Relaxed crystal structures

KSbBr2F4 (P42/m), relaxed in r2SCAN:
{"group": "P4_2/m", "cell": {"a": 6.202, "c": 10.933}, "sites": [["K", "2e", 0, 0, 0.25], ["Sb", "2c", 0, 0.5, 0], ["Br", "4j", 0.2975, 0.2283, 0], ["F", "8k", 0.1439, 0.6638, 0.1248]]}

KBeSb (P63/mmc), relaxed in PBEsol:
{"group": "P6_3/mmc", "cell": {"a": 4.184, "c": 10.659}, "sites": [["K", "2a", 0, 0, 0], ["Be", "2d", "1/3", "2/3", 0.75], ["Sb", "2c", "1/3", "2/3", 0.25]]}

K3Be2ZnSb3 (P-6m2), relaxed in r2SCAN:
{"group": "P-6m2", "cell": {"a": 4.332, "c": 16.132}, "sites": [["K", "2g", 0, 0, 0.1671], ["K", "1b", 0, 0, 0.5], ["Zn", "1c", "1/3", "2/3", 0], ["Sb", "1e", "2/3", "1/3", 0], ["Be", "2i", "2/3", "1/3", 0.333], ["Sb", "2h", "1/3", "2/3", 0.333]]}

CsBeSb (P63/mmc), relaxed in r2SCAN:
{"group": "P6_3/mmc", "cell": {"a": 4.25, "c": 12.364}, "sites": [["Cs", "2a", 0, 0, 0], ["Be", "2d", "1/3", "2/3", 0.75], ["Sb", "2c", "1/3", "2/3", 0.25]]}

K3BeZn2Sb3 (P-62m), relaxed in r2SCAN:
{"group": "P-62m", "cell": {"a": 7.631, "c": 5.389}, "sites": [["Be", "1a", 0, 0, 0], ["Zn", "2c", "1/3", "2/3", 0], ["Sb", "3f", 0.3174, 0, 0], ["K", "3g", 0.6647, 0, 0.5]]}

K2BeSnSb2 (R3m), relaxed in r2SCAN:
{"group": "R3m", "cell": {"a": 4.292, "c": 36.186}, "sites": [["Sn", "3a", 0, 0, 0], ["Sb", "3a", 0, 0, 0.7069], ["K", "3a", 0, 0, 0.4442], ["Sb", "3a", 0, 0, 0.1854], ["Be", "3a", 0, 0, 0.8519], ["K", "3a", 0, 0, 0.5927]]}

K2BeSnSb2 (P-6m2), relaxed in r2SCAN:
{"group": "P-6m2", "cell": {"a": 4.292, "c": 24.115}, "sites": [["Be", "1a", 0, 0, 0], ["Sb", "1e", "2/3", "1/3", 0], ["K", "2h", "1/3", "2/3", 0.1115], ["Sn", "2g", 0, 0, 0.2219], ["Sb", "2h", "1/3", "2/3", 0.2822], ["K", "2i", "2/3", "1/3", 0.3886], ["Sb", "1b", 0, 0, 0.5], ["Be", "1d", "1/3", "2/3", 0.5]]}

K2BeSnSb2 (Pm), relaxed in r2SCAN:
{"group": "Pm", "cell": {"a": 7.663, "b": 4.308, "c": 5.937, "beta": 91.21}, "sites": [["Sb", "1a", 0, 0, 0], ["Be", "1b", 0.1471, 0.5, 0.0078], ["Sb", "1b", 0.4569, 0.5, -0.0767], ["Sn", "1a", 0.6381, 0, 0.1508], ["K", "1a", 0.2909, 0, 0.4943], ["K", "1b", 0.8113, 0.5, 0.5726]]}
